Relaxed structures: Ti8Ru3Pd

In Ti8Ru3Pd, every Ti atom was replaced by V, Mn, Zr or Hf. Each began in the structure of Ti8Ru3Pd, and the atoms and the lattice relaxed within its symmetry.

Ti8Ru3Pd (P4/mmm), relaxed in HSE03:
{"group": "P4/mmm", "cell": {"a": 3.06, "c": 19.558}, "sites": [["Pd", "1b", 0, 0, 0.5], ["Ru", "1a", 0, 0, 0], ["Ru", "2h", 0.5, 0.5, 0.2461], ["Ti", "2g", 0, 0, 0.1698], ["Ti", "2g", 0, 0, 0.3241], ["Ti", "2h", 0.5, 0.5, 0.0767], ["Ti", "2h", 0.5, 0.5, 0.4143]]}

Ti8Ru3Pd (P4/mmm), relaxed in HSE06:
{"group": "P4/mmm", "cell": {"a": 3.057, "c": 19.557}, "sites": [["Pd", "1b", 0, 0, 0.5], ["Ru", "1a", 0, 0, 0], ["Ru", "2h", 0.5, 0.5, 0.2462], ["Ti", "2g", 0, 0, 0.17], ["Ti", "2g", 0, 0, 0.3242], ["Ti", "2h", 0.5, 0.5, 0.0767], ["Ti", "2h", 0.5, 0.5, 0.4143]]}

V8Ru3Pd (P4/mmm), spin-polarized, relaxed in r2SCAN (doubtful):
{"group": "P4/mmm", "cell": {"a": 2.973, "c": 18.272}, "sites": [["Pd", "1b", 0, 0, 0.5], ["Ru", "1a", 0, 0, 0], ["Ru", "2h", 0.5, 0.5, 0.2461], ["V", "2g", 0, 0, 0.1636], ["V", "2g", 0, 0, 0.3301], ["V", "2h", 0.5, 0.5, 0.083], ["V", "2h", 0.5, 0.5, 0.4086]]}

Mn8Ru3Pd (P4/mmm), spin-polarized, unstable to distortion according to a learned potential, relaxed in r2SCAN (doubtful):
{"group": "P4/mmm", "cell": {"a": 2.949, "c": 19.291}, "sites": [["Mn", "2g", 0, 0, 0.1652], ["Mn", "2g", 0, 0, 0.3228], ["Mn", "2h", 0.5, 0.5, 0.0786], ["Mn", "2h", 0.5, 0.5, 0.4131], ["Pd", "1b", 0, 0, 0.5], ["Ru", "1a", 0, 0, 0], ["Ru", "2h", 0.5, 0.5, 0.2437]]}

Zr8Ru3Pd (P4/mmm), relaxed in r2SCAN:
{"group": "P4/mmm", "cell": {"a": 3.293, "c": 21.354}, "sites": [["Pd", "1b", 0, 0, 0.5], ["Ru", "1a", 0, 0, 0], ["Ru", "2h", 0.5, 0.5, 0.2471], ["Zr", "2g", 0, 0, 0.1721], ["Zr", "2g", 0, 0, 0.3227], ["Zr", "2h", 0.5, 0.5, 0.075], ["Zr", "2h", 0.5, 0.5, 0.4193]]}

Zr8Ru3Pd (P4/mmm), relaxed in HSE03:
{"group": "P4/mmm", "cell": {"a": 3.276, "c": 21.471}, "sites": [["Pd", "1b", 0, 0, 0.5], ["Ru", "1a", 0, 0, 0], ["Ru", "2h", 0.5, 0.5, 0.2465], ["Zr", "2g", 0, 0, 0.172], ["Zr", "2g", 0, 0, 0.3219], ["Zr", "2h", 0.5, 0.5, 0.0747], ["Zr", "2h", 0.5, 0.5, 0.4185]]}

Zr8Ru3Pd (P4/mmm), relaxed in HSE06:
{"group": "P4/mmm", "cell": {"a": 3.275, "c": 21.475}, "sites": [["Pd", "1b", 0, 0, 0.5], ["Ru", "1a", 0, 0, 0], ["Ru", "2h", 0.5, 0.5, 0.2465], ["Zr", "2g", 0, 0, 0.1721], ["Zr", "2g", 0, 0, 0.3221], ["Zr", "2h", 0.5, 0.5, 0.0747], ["Zr", "2h", 0.5, 0.5, 0.4185]]}

Hf8Ru3Pd (P4/mmm), relaxed in HSE03:
{"group": "P4/mmm", "cell": {"a": 3.245, "c": 21.412}, "sites": [["Hf", "2g", 0, 0, 0.1721], ["Hf", "2g", 0, 0, 0.3223], ["Hf", "2h", 0.5, 0.5, 0.0749], ["Hf", "2h", 0.5, 0.5, 0.4181], ["Pd", "1b", 0, 0, 0.5], ["Ru", "1a", 0, 0, 0], ["Ru", "2h", 0.5, 0.5, 0.2461]]}

Hf8Ru3Pd (P4/mmm), relaxed in HSE06:
{"group": "P4/mmm", "cell": {"a": 3.245, "c": 21.401}, "sites": [["Hf", "2g", 0, 0, 0.1722], ["Hf", "2g", 0, 0, 0.3225], ["Hf", "2h", 0.5, 0.5, 0.0749], ["Hf", "2h", 0.5, 0.5, 0.4181], ["Pd", "1b", 0, 0, 0.5], ["Ru", "1a", 0, 0, 0], ["Ru", "2h", 0.5, 0.5, 0.2462]]}

Zr8Ru3Pd (P4/mmm), held on the lattice of Ti8Ru3Pd, relaxed in PBEsol:
{"group": "P4/mmm", "cell": {"a": 3.055, "c": 19.222}, "sites": [["Pd", "1b", 0, 0, 0.5], ["Ru", "1a", 0, 0, 0], ["Ru", "2h", 0.5, 0.5, 0.2485], ["Zr", "2g", 0, 0, 0.169], ["Zr", "2g", 0, 0, 0.3267], ["Zr", "2h", 0.5, 0.5, 0.0789], ["Zr", "2h", 0.5, 0.5, 0.4184]]}

Zr8Ru3Pd (P4/mmm), held on the lattice of Ti8Ru3Pd, relaxed in r2SCAN:
{"group": "P4/mmm", "cell": {"a": 3.075, "c": 19.465}, "sites": [["Pd", "1b", 0, 0, 0.5], ["Ru", "1a", 0, 0, 0], ["Ru", "2h", 0.5, 0.5, 0.2485], ["Zr", "2g", 0, 0, 0.1695], ["Zr", "2g", 0, 0, 0.3264], ["Zr", "2h", 0.5, 0.5, 0.0783], ["Zr", "2h", 0.5, 0.5, 0.4186]]}

Zr8Ru3Pd (P4/mmm), held on the lattice of Ti8Ru3Pd, relaxed in HSE03:
{"group": "P4/mmm", "cell": {"a": 3.059, "c": 19.56}, "sites": [["Pd", "1b", 0, 0, 0.5], ["Ru", "1a", 0, 0, 0], ["Ru", "2h", 0.5, 0.5, 0.2483], ["Zr", "2g", 0, 0, 0.17], ["Zr", "2g", 0, 0, 0.3259], ["Zr", "2h", 0.5, 0.5, 0.0779], ["Zr", "2h", 0.5, 0.5, 0.4186]]}

Zr8Ru3Pd (P4/mmm), held on the lattice of Ti8Ru3Pd, relaxed in HSE06:
{"group": "P4/mmm", "cell": {"a": 3.057, "c": 19.559}, "sites": [["Pd", "1b", 0, 0, 0.5], ["Ru", "1a", 0, 0, 0], ["Ru", "2h", 0.5, 0.5, 0.2484], ["Zr", "2g", 0, 0, 0.17], ["Zr", "2g", 0, 0, 0.3259], ["Zr", "2h", 0.5, 0.5, 0.0779], ["Zr", "2h", 0.5, 0.5, 0.4186]]}
